Relaxed structures: Fm-3m LiCl(100) on Pnma Sr2Sn(001)

10 cells of LiCl(100) on 3 of Sr2Sn(001), with [01-3] along [100]; the film is strained by +4.4% and −0.1% in the plane and −1.1% along its normal. The learned potential PET-MAD placed the film on the substrate, for up to three pairs of terminations. DFT then relaxed up to 6 Å on each side of the interface, with the rest of the substrate held and the rest of the film rigid, and the same atoms of each slab alone.

The interface (80 Cl, 80 Li, 30 Sn and 60 Sr atoms), relaxed in r2SCAN+rVV10:
250
Lattice="0 8.3881 0 -16.0513 0 0 0 0 57.6" pbc="T T F"
Sr -12.039 3.938 6.812
Sr -6.688 3.938 6.812
Sr -1.338 3.938 6.812
Sr -14.721 7.216 7.526
Sr -9.37 7.216 7.526
Sr -4.02 7.216 7.526
Sn -14.714 2.15 7.553
Sn -9.364 2.15 7.553
Sn -4.013 2.15 7.553
Sr -12.041 1.193 9.226
Sr -6.691 1.193 9.226
Sr -1.341 1.193 9.226
Sn -12.043 6.256 9.443
Sn -6.693 6.256 9.443
Sn -1.343 6.256 9.443
Sr -14.715 4.05 10.298
Sr -9.364 4.05 10.298
Sr -4.014 4.05 10.298
Sr -14.714 8.209 11.664
Sr -9.363 8.209 11.664
Sr -4.013 8.209 11.664
Sn -12.039 2.107 12.411
Sn -6.688 2.107 12.411
Sn -1.338 2.107 12.411
Sr -12.039 5.503 12.746
Sr -6.688 5.503 12.746
Sr -1.338 5.503 12.746
Sr -14.714 2.885 14.232
Sr -9.363 2.885 14.232
Sr -4.013 2.885 14.232
Sn -14.714 6.281 14.566
Sn -9.363 6.281 14.566
Sn -4.013 6.281 14.566
Sr -12.039 0.179 15.313
Sr -6.688 0.179 15.313
Sr -1.338 0.179 15.313
Sr -12.039 4.373 16.703
Sr -6.688 4.373 16.703
Sr -1.338 4.373 16.703
Sn -14.714 2.087 17.45
Sn -9.363 2.087 17.45
Sn -4.013 2.087 17.45
Sr -14.714 7.079 17.785
Sr -9.363 7.079 17.785
Sr -4.013 7.079 17.785
Sr -12.039 1.309 19.27
Sr -6.688 1.309 19.27
Sr -1.338 1.309 19.27
Sn -12.039 6.301 19.605
Sn -6.688 6.301 19.605
Sn -1.338 6.301 19.605
Sr -14.714 4.015 20.352
Sr -9.363 4.015 20.352
Sr -4.013 4.015 20.352
Sr -14.714 8.209 21.742
Sr -9.363 8.209 21.742
Sr -4.013 8.209 21.742
Sn -12.039 2.107 22.489
Sn -6.688 2.107 22.489
Sn -1.338 2.107 22.489
Sr -12.039 5.503 22.823
Sr -6.688 5.503 22.823
Sr -1.338 5.503 22.823
Sr -14.714 2.885 24.309
Sr -9.363 2.885 24.309
Sr -4.013 2.885 24.309
Sn -14.714 6.281 24.644
Sn -9.363 6.281 24.644
Sn -4.013 6.281 24.644
Sr -12.039 0.179 25.391
Sr -6.688 0.179 25.391
Sr -1.338 0.179 25.391
Sr -6.668 4.339 26.704
Sr -1.341 4.34 26.763
Sr -12.043 4.354 26.764
Sn -14.707 2.148 27.645
Sn -9.353 2.093 27.552
Sn -4.022 2.136 27.575
Sr -9.388 7.189 27.81
Sr -4.014 7.183 27.791
Sr -14.683 7.198 27.869
Sn -6.707 6.244 29.443
Sr -6.63 1.191 29.485
Sr -1.421 1.196 29.519
Sr -11.999 1.273 29.523
Sn -1.348 6.227 29.45
Sn -12.003 6.203 29.638
Sr -9.277 4.284 30.049
Sr -14.752 4.343 30.257
Sr -4.112 4.382 30.26
Li -10.482 7.281 31.787
Cl -5.848 2.546 32.15
Li -1.519 6.686 32.136
Li -6.99 6.062 32.152
Cl -10.552 1.272 32.507
Cl -2.249 1.833 32.485
Cl -13.619 2.917 32.845
Li -5.029 0.423 33.034
Cl -8.911 4.492 32.99
Cl -3.826 6.029 33.003
Li -11.413 4.122 33.129
Li -8.115 2.008 33.191
Cl -0.417 4.73 33.201
Cl -7.296 8.073 33.243
Cl -15.256 8.17 33.19
Li -12.88 0.463 33.252
Li -15.973 2.117 33.288
Li -2.653 3.989 33.406
Cl -12.084 6.437 33.433
Li -14.405 6.005 33.458
Cl -4.726 0.548 35.496
Li -8.78 4.768 35.53
Li -3.989 6.324 35.48
Cl -7.997 2.2 35.615
Cl -11.209 3.785 35.616
Li -7.24 7.889 35.613
Li -15.313 8.124 35.649
Cl -12.806 0.602 35.684
Li -2.375 1.236 35.74
Li -10.38 1.25 35.719
Cl -16.047 2.186 35.682
Li -13.58 3.015 35.682
Cl -3.159 3.773 35.668
Li -0.699 4.84 35.71
Cl -6.363 5.473 35.667
Cl -1.598 7.218 35.704
Li -5.635 3.083 35.752
Cl -14.385 5.523 35.781
Li -11.887 6.362 35.759
Cl -9.6 7.218 35.763
Li -12.803 0.497 38.188
Li -4.778 0.497 38.188
Cl -10.396 1.336 38.188
Cl -2.37 1.336 38.188
Li -16.014 2.175 38.188
Li -7.988 2.175 38.188
Cl -13.606 3.014 38.188
Cl -5.58 3.014 38.188
Li -11.198 3.853 38.188
Li -3.173 3.853 38.188
Cl -8.791 4.691 38.188
Cl -0.765 4.691 38.188
Li -14.409 5.53 38.188
Li -6.383 5.53 38.188
Cl -12.001 6.369 38.188
Cl -3.975 6.369 38.188
Li -9.593 7.208 38.188
Li -1.567 7.208 38.188
Cl -15.211 8.047 38.188
Cl -7.185 8.047 38.188
Cl -12.803 0.497 40.7
Cl -4.778 0.497 40.7
Li -10.396 1.336 40.7
Li -2.37 1.336 40.7
Cl -16.014 2.175 40.7
Cl -7.988 2.175 40.7
Li -13.606 3.014 40.7
Li -5.58 3.014 40.7
Cl -11.198 3.853 40.7
Cl -3.173 3.853 40.7
Li -8.791 4.691 40.7
Li -0.765 4.691 40.7
Cl -14.409 5.53 40.7
Cl -6.383 5.53 40.7
Li -12.001 6.369 40.7
Li -3.975 6.369 40.7
Cl -9.593 7.208 40.7
Cl -1.567 7.208 40.7
Li -15.211 8.047 40.7
Li -7.185 8.047 40.7
Li -12.803 0.497 43.213
Li -4.778 0.497 43.213
Cl -10.396 1.336 43.213
Cl -2.37 1.336 43.213
Li -16.014 2.175 43.213
Li -7.988 2.175 43.213
Cl -13.606 3.014 43.213
Cl -5.58 3.014 43.213
Li -11.198 3.853 43.213
Li -3.173 3.853 43.213
Cl -8.791 4.691 43.213
Cl -0.765 4.691 43.213
Li -14.409 5.53 43.213
Li -6.383 5.53 43.213
Cl -12.001 6.369 43.213
Cl -3.975 6.369 43.213
Li -9.593 7.208 43.213
Li -1.567 7.208 43.213
Cl -15.211 8.047 43.213
Cl -7.185 8.047 43.213
Cl -12.803 0.497 45.725
Cl -4.778 0.497 45.725
Li -10.396 1.336 45.725
Li -2.37 1.336 45.725
Cl -16.014 2.175 45.725
Cl -7.988 2.175 45.725
Li -13.606 3.014 45.725
Li -5.58 3.014 45.725
Cl -11.198 3.853 45.725
Cl -3.173 3.853 45.725
Li -8.791 4.691 45.725
Li -0.765 4.691 45.725
Cl -14.409 5.53 45.725
Cl -6.383 5.53 45.725
Li -12.001 6.369 45.725
Li -3.975 6.369 45.725
Cl -9.593 7.208 45.725
Cl -1.567 7.208 45.725
Li -15.211 8.047 45.725
Li -7.185 8.047 45.725
Cl -10.397 1.335 48.211
Cl -2.371 1.335 48.211
Cl -13.607 3.013 48.211
Cl -5.581 3.013 48.211
Cl -8.792 4.69 48.211
Cl -0.766 4.69 48.211
Cl -12.002 6.368 48.211
Cl -3.976 6.368 48.211
Cl -15.212 8.046 48.211
Cl -7.186 8.046 48.211
Li -12.795 0.507 48.276
Li -4.769 0.507 48.276
Li -16.005 2.184 48.276
Li -7.979 2.184 48.276
Li -11.19 3.862 48.276
Li -3.164 3.862 48.276
Li -14.4 5.54 48.276
Li -6.374 5.54 48.276
Li -9.584 7.217 48.276
Li -1.559 7.217 48.276
Li -10.394 1.344 50.617
Li -2.368 1.344 50.617
Li -13.604 3.021 50.617
Li -5.579 3.021 50.617
Li -8.789 4.699 50.617
Li -0.763 4.699 50.617
Li -11.999 6.377 50.617
Li -3.974 6.377 50.617
Li -15.209 8.054 50.617
Li -7.184 8.054 50.617
Cl -12.802 0.498 50.789
Cl -4.776 0.498 50.789
Cl -16.012 2.176 50.789
Cl -7.987 2.176 50.789
Cl -11.197 3.853 50.789
Cl -3.171 3.853 50.789
Cl -14.407 5.531 50.789
Cl -6.382 5.531 50.789
Cl -9.592 7.208 50.789
Cl -1.566 7.208 50.789

The strained slab of Fm-3m LiCl(100) alone (80 Cl and 80 Li atoms), relaxed in r2SCAN+rVV10:
160
Lattice="0 8.3881 0 -16.0513 0 0 0 0 30.72" pbc="T T F"
Cl -10.425 1.323 6.526
Cl -2.402 1.322 6.527
Cl -13.634 2.99 6.529
Cl -5.615 3.004 6.529
Cl -8.818 4.682 6.53
Cl -0.793 4.675 6.527
Cl -12.033 6.352 6.528
Cl -4.004 6.359 6.53
Cl -15.247 8.031 6.531
Cl -7.217 8.04 6.53
Li -12.831 0.548 6.711
Li -4.825 0.54 6.707
Li -8.04 2.199 6.71
Li 0.001 2.192 6.707
Li -11.244 3.891 6.709
Li -3.211 3.889 6.708
Li -6.415 5.55 6.708
Li -14.466 5.588 6.705
Li -9.628 7.23 6.708
Li -1.619 7.243 6.708
Li -10.428 1.332 9.034
Li -2.404 1.341 9.034
Li -13.64 3.018 9.027
Li -5.611 3.009 9.035
Li -8.823 4.691 9.034
Li -0.796 4.684 9.028
Li -12.035 6.367 9.03
Li -4.009 6.371 9.037
Li -15.243 8.043 9.036
Li -7.22 8.05 9.034
Cl -12.835 0.484 9.105
Cl -4.809 0.487 9.105
Cl -16.044 2.164 9.105
Cl -8.018 2.165 9.107
Cl -11.228 3.841 9.106
Cl -3.202 3.841 9.105
Cl -14.44 5.517 9.104
Cl -6.413 5.52 9.107
Cl -9.624 7.196 9.105
Cl -1.6 7.196 9.109
Li -12.835 0.488 11.592
Li -4.809 0.488 11.592
Cl -10.427 1.327 11.592
Cl -2.401 1.327 11.592
Li -16.045 2.165 11.592
Li -8.019 2.165 11.592
Cl -13.637 3.004 11.592
Cl -5.612 3.004 11.592
Li -11.23 3.843 11.592
Li -3.204 3.843 11.592
Cl -8.822 4.682 11.592
Cl -0.796 4.682 11.592
Li -14.44 5.521 11.592
Li -6.414 5.521 11.592
Cl -12.032 6.359 11.592
Cl -4.007 6.359 11.592
Li -9.624 7.198 11.592
Li -1.599 7.198 11.592
Cl -15.242 8.037 11.592
Cl -7.217 8.037 11.592
Cl -12.835 0.488 14.105
Cl -4.809 0.488 14.105
Li -10.427 1.327 14.105
Li -2.401 1.327 14.105
Cl -16.045 2.165 14.105
Cl -8.019 2.165 14.105
Li -13.637 3.004 14.105
Li -5.612 3.004 14.105
Cl -11.23 3.843 14.105
Cl -3.204 3.843 14.105
Li -8.822 4.682 14.105
Li -0.796 4.682 14.105
Cl -14.44 5.521 14.105
Cl -6.414 5.521 14.105
Li -12.032 6.359 14.105
Li -4.007 6.359 14.105
Cl -9.624 7.198 14.105
Cl -1.599 7.198 14.105
Li -15.242 8.037 14.105
Li -7.217 8.037 14.105
Li -12.835 0.488 16.618
Li -4.809 0.488 16.618
Cl -10.427 1.327 16.618
Cl -2.401 1.327 16.618
Li -16.045 2.165 16.618
Li -8.019 2.165 16.618
Cl -13.637 3.004 16.618
Cl -5.612 3.004 16.618
Li -11.23 3.843 16.618
Li -3.204 3.843 16.618
Cl -8.822 4.682 16.618
Cl -0.796 4.682 16.618
Li -14.44 5.521 16.618
Li -6.414 5.521 16.618
Cl -12.032 6.359 16.618
Cl -4.007 6.359 16.618
Li -9.624 7.198 16.618
Li -1.599 7.198 16.618
Cl -15.242 8.037 16.618
Cl -7.217 8.037 16.618
Cl -12.835 0.488 19.13
Cl -4.809 0.488 19.13
Li -10.427 1.327 19.13
Li -2.401 1.327 19.13
Cl -16.045 2.165 19.13
Cl -8.019 2.165 19.13
Li -13.637 3.004 19.13
Li -5.612 3.004 19.13
Cl -11.23 3.843 19.13
Cl -3.204 3.843 19.13
Li -8.822 4.682 19.13
Li -0.796 4.682 19.13
Cl -14.44 5.521 19.13
Cl -6.414 5.521 19.13
Li -12.032 6.359 19.13
Li -4.007 6.359 19.13
Cl -9.624 7.198 19.13
Cl -1.599 7.198 19.13
Li -15.242 8.037 19.13
Li -7.217 8.037 19.13
Cl -10.428 1.325 21.616
Cl -2.402 1.325 21.616
Cl -13.638 3.003 21.616
Cl -5.613 3.003 21.616
Cl -8.823 4.681 21.616
Cl -0.797 4.681 21.616
Cl -12.033 6.358 21.616
Cl -4.008 6.358 21.616
Cl -15.244 8.036 21.616
Cl -7.218 8.036 21.616
Li -12.826 0.497 21.68
Li -4.8 0.497 21.68
Li -16.036 2.175 21.68
Li -8.011 2.175 21.68
Li -11.221 3.852 21.68
Li -3.195 3.852 21.68
Li -14.431 5.53 21.68
Li -6.406 5.53 21.68
Li -9.616 7.208 21.68
Li -1.59 7.208 21.68
Li -10.425 1.334 24.021
Li -2.4 1.334 24.021
Li -13.636 3.012 24.021
Li -5.61 3.012 24.021
Li -8.82 4.689 24.021
Li -0.795 4.689 24.021
Li -12.031 6.367 24.021
Li -4.005 6.367 24.021
Li -15.241 8.044 24.021
Li -7.215 8.044 24.021
Cl -12.833 0.488 24.194
Cl -4.808 0.488 24.194
Cl -16.044 2.166 24.194
Cl -8.018 2.166 24.194
Cl -11.228 3.844 24.194
Cl -3.203 3.844 24.194
Cl -14.439 5.521 24.194
Cl -6.413 5.521 24.194
Cl -9.623 7.199 24.194
Cl -1.597 7.199 24.194
